Relaxed crystal structures

SrIr2Be2 (I4/mmm), relaxed in PBE:
{"group": "I4/mmm", "cell": {"a": 4.111, "c": 9.609}, "sites": [["Sr", "2a", 0, 0, 0], ["Be", "4d", 0, 0.5, 0.25], ["Ir", "4e", 0, 0, 0.3691]]}

SrIr2Be2 (I4/mmm), relaxed in PBE:
{"group": "I4/mmm", "cell": {"a": 4.192, "c": 10.139}, "sites": [["Sr", "2a", 0, 0, 0], ["Ir", "4d", 0, 0.5, 0.25], ["Be", "4e", 0, 0, 0.3215]]}

SrRu2B2 (I4/mmm), relaxed in PBE:
{"group": "I4/mmm", "cell": {"a": 4.025, "c": 10.479}, "sites": [["Sr", "2a", 0, 0, 0], ["Ru", "4d", 0, 0.5, 0.25], ["B", "4e", 0, 0, 0.3065]]}

SrRu2C2 (I4/mmm), relaxed in PBE:
{"group": "I4/mmm", "cell": {"a": 3.815, "c": 10.636}, "sites": [["Sr", "2a", 0, 0, 0], ["Ru", "4d", 0, 0.5, 0.25], ["C", "4e", 0, 0, 0.3241]]}

SrV2P2 (I4/mmm), relaxed in PBE:
{"group": "I4/mmm", "cell": {"a": 3.789, "c": 12.795}, "sites": [["Sr", "2a", 0, 0, 0], ["V", "4d", 0, 0.5, 0.25], ["P", "4e", 0, 0, 0.3655]]}

SrW2P2 (I4/mmm), relaxed in PBE:
{"group": "I4/mmm", "cell": {"a": 3.86, "c": 13.407}, "sites": [["Sr", "2a", 0, 0, 0], ["W", "4d", 0, 0.5, 0.25], ["P", "4e", 0, 0, 0.3696]]}

SrRe2P2 (I4/mmm), relaxed in PBE:
{"group": "I4/mmm", "cell": {"a": 4.008, "c": 11.98}, "sites": [["Sr", "2a", 0, 0, 0], ["Re", "4d", 0, 0.5, 0.25], ["P", "4e", 0, 0, 0.3585]]}

SrMo2P2 (I4/mmm), relaxed in PBE:
{"group": "I4/mmm", "cell": {"a": 3.914, "c": 12.901}, "sites": [["Sr", "2a", 0, 0, 0], ["Mo", "4d", 0, 0.5, 0.25], ["P", "4e", 0, 0, 0.3677]]}
